Relaxed structures: P63mc CdBr2(0001) [4H polytype] on Fd-3m Si(111)

1 cell of CdBr2(0001) on 1 of Si(111), with [1-210] along [10-1]; the film is strained by −3.8% and −3.8% in the plane and +3.7% along its normal. The learned potential PET-MAD placed the film on the substrate, for up to three pairs of terminations. DFT then relaxed up to 6 Å on each side of the interface, with the rest of the substrate held and the rest of the film rigid, and the same atoms of each slab alone.

The interface (8 Br, 4 Cd, 1 H and 16 Si atoms), relaxed in r2SCAN+rVV10:
29
Lattice="3.8403 0 0 -1.9202 3.3258 0 0 0 64" pbc="T T F"
H 0.012 0.006 7.107
Si 0.009 0.004 8.601
Si 1.928 1.111 9.357
Si 1.929 1.112 11.706
Si 0.01 2.22 12.485
Si 0 2.217 14.832
Si 0 0 15.616
Si 0 0 17.968
Si 1.92 1.109 18.752
Si 1.92 1.109 21.103
Si 0 2.217 21.887
Si 0 2.217 24.239
Si 0 0 25.023
Si -1.906 3.321 27.383
Si 1.934 1.104 28.156
Si 1.91 1.117 30.526
Si -0.014 2.228 31.17
Br 3.795 0.022 34.047
Cd 1.877 1.13 35.701
Br -0.043 2.238 37.337
Br 3.82 0.007 40.598
Cd -0.02 2.224 42.243
Br 1.9 1.116 43.891
Br 3.824 0.007 47.143
Cd 1.904 1.116 48.782
Br -0.017 2.224 50.426
Br 3.826 0.004 53.645
Cd -0.013 2.221 55.277
Br 1.906 1.112 56.915

The strained slab of P63mc CdBr2(0001) [4H polytype] alone (8 Br and 4 Cd atoms), relaxed in r2SCAN+rVV10:
12
Lattice="3.8403 0 0 -1.9202 3.3258 0 0 0 35.84" pbc="T T F"
Br 3.814 0 6.518
Cd 1.895 1.11 8.16
Br -0.025 2.217 9.795
Br 3.816 0.004 13.005
Cd -0.024 2.221 14.65
Br 1.896 1.113 16.297
Br 3.819 0.004 19.55
Cd 1.899 1.113 21.189
Br -0.021 2.221 22.833
Br 3.822 0.001 26.052
Cd -0.018 2.219 27.684
Br 1.902 1.109 29.322
